Relaxed structures from a DFT study of CHCHCC adsorbed on Si-terminated CoSi2(111)

They can include metastable forms and reference structures, such as a clean host or a free molecule. Learned potentials proposed many of the starting structures, and made any amorphous part.

A slab (C4Co36H2Si72), relaxed in rev-vdW-DF2 with the first 54 atoms held:
114
Lattice="11.3475 0 0 -5.6737 9.8272 0 0 0 27.5" pbc="T T F"
Si 0 2.184 6
Si 3.783 2.184 6
Si 7.565 2.184 6
Si -1.891 5.46 6
Si 1.891 5.46 6
Si 5.674 5.46 6
Si -3.782 8.735 6
Si 0 8.735 6
Si 3.783 8.735 6
Co 1.891 1.092 6.772
Co 5.674 1.092 6.772
Co 9.456 1.092 6.772
Co 0 4.368 6.772
Co 3.783 4.368 6.772
Co 7.565 4.368 6.772
Co -1.891 7.643 6.772
Co 1.891 7.643 6.772
Co 5.674 7.643 6.772
Si 0 0 7.544
Si 3.783 0 7.544
Si 7.565 0 7.544
Si -1.891 3.276 7.544
Si 1.891 3.276 7.544
Si 5.674 3.276 7.544
Si -3.783 6.552 7.544
Si 0 6.552 7.544
Si 3.783 6.552 7.544
Si 1.891 1.092 9.088
Si 5.674 1.092 9.088
Si 9.456 1.092 9.088
Si 0 4.368 9.088
Si 3.783 4.368 9.088
Si 7.565 4.368 9.088
Si -1.891 7.643 9.088
Si 1.891 7.643 9.088
Si 5.674 7.643 9.088
Co 0 0 9.861
Co 3.783 0 9.861
Co 7.565 0 9.861
Co -1.891 3.276 9.861
Co 1.891 3.276 9.861
Co 5.674 3.276 9.861
Co -3.783 6.552 9.861
Co 0 6.552 9.861
Co 3.783 6.552 9.861
Si 0 2.184 10.633
Si 3.783 2.184 10.633
Si 7.565 2.184 10.633
Si -1.891 5.46 10.633
Si 1.891 5.46 10.633
Si 5.674 5.46 10.633
Si -3.782 8.735 10.633
Si 0 8.735 10.633
Si 3.783 8.735 10.633
Si 7.607 0.019 12.191
Si -1.867 3.268 12.192
Si 1.915 3.265 12.186
Si 5.7 3.268 12.181
Si -3.767 6.524 12.18
Si 0.005 6.515 12.192
Si 3.819 6.535 12.195
Si -5.646 9.811 12.185
Si -1.863 9.804 12.182
Co 0.024 2.169 12.931
Co 3.804 2.166 12.928
Co 1.909 5.448 12.938
Co -3.761 8.714 12.941
Co 0.046 8.716 12.9
Co 3.812 8.732 12.94
Co 7.59 2.215 12.971
Co -1.897 5.43 12.985
Co 5.704 5.432 12.978
Si 1.899 1.076 13.687
Si 5.697 1.079 13.663
Si 9.47 1.094 13.71
Si 3.796 4.349 13.693
Si 0.012 4.354 13.709
Si -1.862 7.637 13.658
Si 1.921 7.631 13.696
Si 5.693 7.627 13.697
Si 7.573 4.375 13.837
Si 3.746 2.135 15.215
Si 0.012 2.172 15.233
Si -3.761 8.724 15.249
Si 0.067 8.726 15.194
Si 7.549 2.23 15.287
Si 1.907 5.439 15.251
Si 5.677 5.424 15.289
Si -1.92 5.456 15.321
Si 3.804 8.736 15.254
Co 5.681 1.059 15.94
Co -1.806 7.674 15.918
Co 1.875 1.067 16.002
Co 9.437 1.106 16.012
Co 3.788 4.316 15.991
Co 0.002 4.367 16.012
Co 1.926 7.632 16.009
Co 5.684 7.613 15.986
Co 7.548 4.423 16.311
Si 3.802 0.007 16.62
Si 0.037 6.561 16.644
Si 5.547 3.119 16.741
Si -1.807 3.241 16.689
Si 1.877 3.259 16.674
Si 3.783 6.524 16.659
Si 1.885 9.816 16.662
Si 5.65 9.822 16.667
Si -3.686 6.718 16.752
C 6.612 3.729 18.051
C 7.423 4.65 18.399
C -3.43 6.924 18.596
H -3.284 7.872 19.119
C 7.824 5.731 19.235
H 7.926 5.58 20.314

A slab (C4Co36H2Si72), relaxed in rev-vdW-DF2 with the first 54 atoms held:
114
Lattice="11.3475 0 0 -5.6737 9.8272 0 0 0 27.5" pbc="T T F"
Si 0 2.184 6
Si 3.783 2.184 6
Si 7.565 2.184 6
Si -1.891 5.46 6
Si 1.891 5.46 6
Si 5.674 5.46 6
Si -3.782 8.735 6
Si 0 8.735 6
Si 3.783 8.735 6
Co 1.891 1.092 6.772
Co 5.674 1.092 6.772
Co 9.456 1.092 6.772
Co 0 4.368 6.772
Co 3.783 4.368 6.772
Co 7.565 4.368 6.772
Co -1.891 7.643 6.772
Co 1.891 7.643 6.772
Co 5.674 7.643 6.772
Si 0 0 7.544
Si 3.783 0 7.544
Si 7.565 0 7.544
Si -1.891 3.276 7.544
Si 1.891 3.276 7.544
Si 5.674 3.276 7.544
Si -3.783 6.552 7.544
Si 0 6.552 7.544
Si 3.783 6.552 7.544
Si 1.891 1.092 9.088
Si 5.674 1.092 9.088
Si 9.456 1.092 9.088
Si 0 4.368 9.088
Si 3.783 4.368 9.088
Si 7.565 4.368 9.088
Si -1.891 7.643 9.088
Si 1.891 7.643 9.088
Si 5.674 7.643 9.088
Co 0 0 9.861
Co 3.783 0 9.861
Co 7.565 0 9.861
Co -1.891 3.276 9.861
Co 1.891 3.276 9.861
Co 5.674 3.276 9.861
Co -3.783 6.552 9.861
Co 0 6.552 9.861
Co 3.783 6.552 9.861
Si 0 2.184 10.633
Si 3.783 2.184 10.633
Si 7.565 2.184 10.633
Si -1.891 5.46 10.633
Si 1.891 5.46 10.633
Si 5.674 5.46 10.633
Si -3.782 8.735 10.633
Si 0 8.735 10.633
Si 3.783 8.735 10.633
Si 1.927 3.234 12.201
Si -1.864 3.259 12.177
Si 5.707 3.259 12.186
Si -3.756 6.545 12.184
Si 3.781 6.533 12.189
Si 0.035 6.551 12.192
Si -5.656 9.814 12.195
Si -1.858 9.814 12.191
Si 1.918 9.822 12.181
Co 1.897 5.416 12.935
Co -1.852 5.453 12.93
Co 5.677 5.46 12.921
Co -3.759 8.726 12.93
Co 3.793 8.717 12.932
Co 0.018 2.168 12.953
Co 3.838 2.156 12.969
Co 7.594 2.172 12.964
Co 0.034 8.745 12.951
Si 7.581 4.404 13.646
Si 1.915 1.086 13.714
Si 9.475 1.067 13.722
Si 0 4.341 13.745
Si 3.798 4.353 13.713
Si 1.904 7.618 13.705
Si 5.684 7.646 13.708
Si -1.86 7.652 13.706
Si 5.724 1.08 13.785
Si 7.598 2.31 15.205
Si 1.855 5.386 15.248
Si -1.882 5.511 15.227
Si 5.657 5.48 15.225
Si -3.761 8.725 15.238
Si 3.748 8.69 15.243
Si -0.005 2.15 15.282
Si 3.889 2.141 15.296
Si 0.046 8.733 15.283
Co 7.568 4.45 15.927
Co 9.49 1.011 16.049
Co 1.952 1.093 16.005
Co 3.768 4.344 16.015
Co 1.871 7.535 16.008
Co 5.653 7.645 16.015
Co -1.862 7.674 16.014
Co -0.065 4.307 16.085
Co 5.817 1.108 16.156
Si -5.585 9.804 16.629
Si 3.843 0.024 16.706
Si 1.881 3.26 16.692
Si 5.684 3.385 16.696
Si -0.027 6.5 16.691
Si 3.79 6.505 16.679
Si -3.78 6.593 16.682
C 7.702 1.244 16.835
Si 9.363 3.39 16.887
Si 1.995 9.267 17.311
C 8.665 1.865 17.744
C 8.921 1.079 18.958
C 2.716 9.652 19.002
H 9.52 1.511 19.766
H 2.822 8.992 19.864

A slab (C4Co36H2Si72), relaxed in rev-vdW-DF2 with the first 54 atoms held:
114
Lattice="11.3475 0 0 -5.6737 9.8272 0 0 0 27.5" pbc="T T F"
Si 0 2.184 6
Si 3.783 2.184 6
Si 7.565 2.184 6
Si -1.891 5.46 6
Si 1.891 5.46 6
Si 5.674 5.46 6
Si -3.782 8.735 6
Si 0 8.735 6
Si 3.783 8.735 6
Co 1.891 1.092 6.772
Co 5.674 1.092 6.772
Co 9.456 1.092 6.772
Co 0 4.368 6.772
Co 3.783 4.368 6.772
Co 7.565 4.368 6.772
Co -1.891 7.643 6.772
Co 1.891 7.643 6.772
Co 5.674 7.643 6.772
Si 0 0 7.544
Si 3.783 0 7.544
Si 7.565 0 7.544
Si -1.891 3.276 7.544
Si 1.891 3.276 7.544
Si 5.674 3.276 7.544
Si -3.783 6.552 7.544
Si 0 6.552 7.544
Si 3.783 6.552 7.544
Si 1.891 1.092 9.088
Si 5.674 1.092 9.088
Si 9.456 1.092 9.088
Si 0 4.368 9.088
Si 3.783 4.368 9.088
Si 7.565 4.368 9.088
Si -1.891 7.643 9.088
Si 1.891 7.643 9.088
Si 5.674 7.643 9.088
Co 0 0 9.861
Co 3.783 0 9.861
Co 7.565 0 9.861
Co -1.891 3.276 9.861
Co 1.891 3.276 9.861
Co 5.674 3.276 9.861
Co -3.783 6.552 9.861
Co 0 6.552 9.861
Co 3.783 6.552 9.861
Si 0 2.184 10.633
Si 3.783 2.184 10.633
Si 7.565 2.184 10.633
Si -1.891 5.46 10.633
Si 1.891 5.46 10.633
Si 5.674 5.46 10.633
Si -3.782 8.735 10.633
Si 0 8.735 10.633
Si 3.783 8.735 10.633
Si 7.596 -0.001 12.19
Si -1.867 3.264 12.186
Si 1.914 3.266 12.191
Si 5.702 3.263 12.185
Si -3.764 6.525 12.183
Si 0.02 6.532 12.192
Si 3.808 6.536 12.192
Si -5.649 9.807 12.19
Si -1.863 9.807 12.184
Co 0.021 2.17 12.936
Co 3.805 2.168 12.935
Co 1.91 5.449 12.941
Co -3.761 8.715 12.949
Co 0.035 8.723 12.932
Co 3.803 8.726 12.934
Co 7.592 2.184 12.952
Co -1.871 5.44 12.954
Co 5.688 5.439 12.954
Si 1.902 1.079 13.694
Si 5.695 1.088 13.694
Si 9.474 1.085 13.71
Si 0.014 4.355 13.717
Si 3.795 4.353 13.714
Si 7.577 4.365 13.745
Si -1.868 7.63 13.669
Si 1.917 7.632 13.714
Si 5.688 7.625 13.7
Si 3.76 2.15 15.225
Si 0.03 2.163 15.236
Si 0.052 8.739 15.237
Si 3.798 8.743 15.246
Si 7.588 2.184 15.252
Si -1.9 5.436 15.275
Si 1.902 5.443 15.253
Si 5.669 5.425 15.271
Si -3.769 8.715 15.272
Co -1.833 7.65 15.937
Co 1.894 1.071 16.01
Co 5.687 1.092 15.988
Co 9.467 1.114 16.016
Co -0.004 4.349 16.028
Co 3.773 4.339 16.027
Co 1.924 7.635 16.026
Co 5.671 7.623 15.99
Co 7.552 4.378 16.089
Si 0.032 6.542 16.643
Si -1.872 9.823 16.633
Si 7.578 0.002 16.678
Si 1.879 3.264 16.675
Si 3.797 6.538 16.69
Si -3.761 6.635 16.725
Si 5.661 9.804 16.669
Si -1.817 3.238 16.836
Si 5.527 3.198 16.806
C 6.954 3.67 17.773
C 8.228 4.041 18.043
C -3.174 6.44 18.506
C -2.855 5.202 18.936
H -3.016 7.312 19.148
H -2.415 5.004 19.92

A slab (C4Co36H2Si72), relaxed in rev-vdW-DF2 with the first 54 atoms held:
114
Lattice="11.3475 0 0 -5.6737 9.8272 0 0 0 27.5" pbc="T T F"
Si 0 2.184 6
Si 3.783 2.184 6
Si 7.565 2.184 6
Si -1.891 5.46 6
Si 1.891 5.46 6
Si 5.674 5.46 6
Si -3.782 8.735 6
Si 0 8.735 6
Si 3.783 8.735 6
Co 1.891 1.092 6.772
Co 5.674 1.092 6.772
Co 9.456 1.092 6.772
Co 0 4.368 6.772
Co 3.783 4.368 6.772
Co 7.565 4.368 6.772
Co -1.891 7.643 6.772
Co 1.891 7.643 6.772
Co 5.674 7.643 6.772
Si 0 0 7.544
Si 3.783 0 7.544
Si 7.565 0 7.544
Si -1.891 3.276 7.544
Si 1.891 3.276 7.544
Si 5.674 3.276 7.544
Si -3.783 6.552 7.544
Si 0 6.552 7.544
Si 3.783 6.552 7.544
Si 1.891 1.092 9.088
Si 5.674 1.092 9.088
Si 9.456 1.092 9.088
Si 0 4.368 9.088
Si 3.783 4.368 9.088
Si 7.565 4.368 9.088
Si -1.891 7.643 9.088
Si 1.891 7.643 9.088
Si 5.674 7.643 9.088
Co 0 0 9.861
Co 3.783 0 9.861
Co 7.565 0 9.861
Co -1.891 3.276 9.861
Co 1.891 3.276 9.861
Co 5.674 3.276 9.861
Co -3.783 6.552 9.861
Co 0 6.552 9.861
Co 3.783 6.552 9.861
Si 0 2.184 10.633
Si 3.783 2.184 10.633
Si 7.565 2.184 10.633
Si -1.891 5.46 10.633
Si 1.891 5.46 10.633
Si 5.674 5.46 10.633
Si -3.782 8.735 10.633
Si 0 8.735 10.633
Si 3.783 8.735 10.633
Si -1.859 3.249 12.19
Si 1.922 3.253 12.191
Si 5.692 3.264 12.2
Si -3.76 6.544 12.18
Si 0.029 6.534 12.186
Si 3.818 6.53 12.192
Si -5.642 9.807 12.187
Si -1.878 9.81 12.183
Si 1.93 9.808 12.19
Co 0.034 2.163 12.943
Co 7.59 2.165 12.931
Co -1.866 5.436 12.923
Co 1.919 5.441 12.93
Co 0.029 8.726 12.92
Co 3.818 8.709 12.939
Co 3.798 2.162 12.961
Co 5.7 5.457 12.964
Co -3.769 8.723 12.969
Si 5.691 1.077 13.707
Si 9.482 1.072 13.704
Si 0.026 4.351 13.702
Si 3.802 4.354 13.723
Si 7.588 4.354 13.693
Si -1.868 7.628 13.674
Si 1.917 7.627 13.698
Si 1.907 1.076 13.766
Si 5.694 7.636 13.775
Si 7.566 2.171 15.239
Si -1.848 5.433 15.223
Si 1.902 5.454 15.238
Si 0.044 8.708 15.214
Si 3.798 8.705 15.246
Si 0.025 2.18 15.251
Si 3.778 2.155 15.283
Si 5.703 5.476 15.283
Si -3.765 8.71 15.274
Co -1.857 7.624 15.948
Co 5.673 1.07 16.013
Co 9.452 1.088 16.006
Co 0.015 4.351 16.014
Co 3.805 4.359 16.031
Co 7.589 4.367 15.988
Co 1.908 7.639 16.01
Co 1.874 1.098 16.15
Co 5.666 7.652 16.165
Si 11.283 0.028 16.63
Si 7.559 -0.001 16.688
Si 1.896 3.328 16.698
Si 5.699 3.262 16.651
Si 9.456 3.272 16.682
Si -3.693 6.531 16.745
Si 0.01 6.545 16.672
Si 3.74 6.529 16.697
Si -1.799 9.757 16.765
C 2.366 0.229 17.872
C 6.507 7.095 18.132
H 5.955 6.252 18.574
C -3.856 9.242 18.685
C -4.537 8.133 19.081
H 6.484 8.007 20.119

A slab (C4Co36H2Si72), relaxed in rev-vdW-DF2 with the first 54 atoms held:
114
Lattice="11.3475 0 0 -5.6737 9.8272 0 0 0 27.5" pbc="T T F"
Si 0 2.184 6
Si 3.783 2.184 6
Si 7.565 2.184 6
Si -1.891 5.46 6
Si 1.891 5.46 6
Si 5.674 5.46 6
Si -3.782 8.735 6
Si 0 8.735 6
Si 3.783 8.735 6
Co 1.891 1.092 6.772
Co 5.674 1.092 6.772
Co 9.456 1.092 6.772
Co 0 4.368 6.772
Co 3.783 4.368 6.772
Co 7.565 4.368 6.772
Co -1.891 7.643 6.772
Co 1.891 7.643 6.772
Co 5.674 7.643 6.772
Si 0 0 7.544
Si 3.783 0 7.544
Si 7.565 0 7.544
Si -1.891 3.276 7.544
Si 1.891 3.276 7.544
Si 5.674 3.276 7.544
Si -3.783 6.552 7.544
Si 0 6.552 7.544
Si 3.783 6.552 7.544
Si 1.891 1.092 9.088
Si 5.674 1.092 9.088
Si 9.456 1.092 9.088
Si 0 4.368 9.088
Si 3.783 4.368 9.088
Si 7.565 4.368 9.088
Si -1.891 7.643 9.088
Si 1.891 7.643 9.088
Si 5.674 7.643 9.088
Co 0 0 9.861
Co 3.783 0 9.861
Co 7.565 0 9.861
Co -1.891 3.276 9.861
Co 1.891 3.276 9.861
Co 5.674 3.276 9.861
Co -3.783 6.552 9.861
Co 0 6.552 9.861
Co 3.783 6.552 9.861
Si 0 2.184 10.633
Si 3.783 2.184 10.633
Si 7.565 2.184 10.633
Si -1.891 5.46 10.633
Si 1.891 5.46 10.633
Si 5.674 5.46 10.633
Si -3.782 8.735 10.633
Si 0 8.735 10.633
Si 3.783 8.735 10.633
Si -1.853 3.261 12.191
Si 1.917 3.268 12.179
Si 5.701 3.26 12.19
Si -3.748 6.546 12.194
Si 0.033 6.539 12.182
Si 3.806 6.535 12.186
Si -5.637 9.8 12.196
Si -1.856 9.81 12.197
Si 1.927 9.806 12.194
Co 0.034 2.152 12.934
Co 3.804 2.172 12.937
Co 7.594 2.17 12.928
Co 5.702 5.448 12.929
Co -1.863 5.454 12.94
Co 0.035 8.717 12.949
Co 3.812 8.717 12.941
Co 1.916 5.454 12.954
Co -3.742 8.725 12.956
Si 1.92 1.088 13.736
Si 5.693 1.08 13.708
Si 9.48 1.078 13.717
Si 0.021 4.349 13.699
Si 3.801 4.364 13.705
Si 7.589 4.358 13.703
Si -1.854 7.63 13.736
Si 5.702 7.631 13.712
Si 1.916 7.636 13.753
Si 3.816 2.188 15.242
Si 7.572 2.18 15.23
Si 5.703 5.447 15.231
Si 1.891 5.473 15.249
Si 3.815 8.715 15.248
Si 0.028 2.16 15.251
Si -1.877 5.449 15.258
Si -3.737 8.741 15.274
Si 0.045 8.734 15.265
Co 5.682 1.095 16.017
Co 9.478 1.063 16.03
Co -0.067 4.301 16.024
Co 3.785 4.388 16
Co 7.573 4.365 16.013
Co 5.702 7.633 16.016
Co 1.917 1.127 16.062
Co -1.842 7.625 16.052
Co 1.928 7.685 16.117
Si 3.791 0.001 16.703
Si 7.57 0.062 16.687
Si 9.389 3.224 16.669
Si 5.669 3.287 16.682
Si -3.77 6.547 16.699
Si -5.649 9.816 16.683
Si 0.037 6.516 16.755
Si 3.834 6.53 16.751
Si 1.955 3.285 16.852
C 0.776 4.551 17.72
C 2.646 7.414 18.072
C 0.95 5.722 18.334
H 3.26 8.179 18.573
C 1.919 6.564 18.924
H 2.076 6.586 20.009
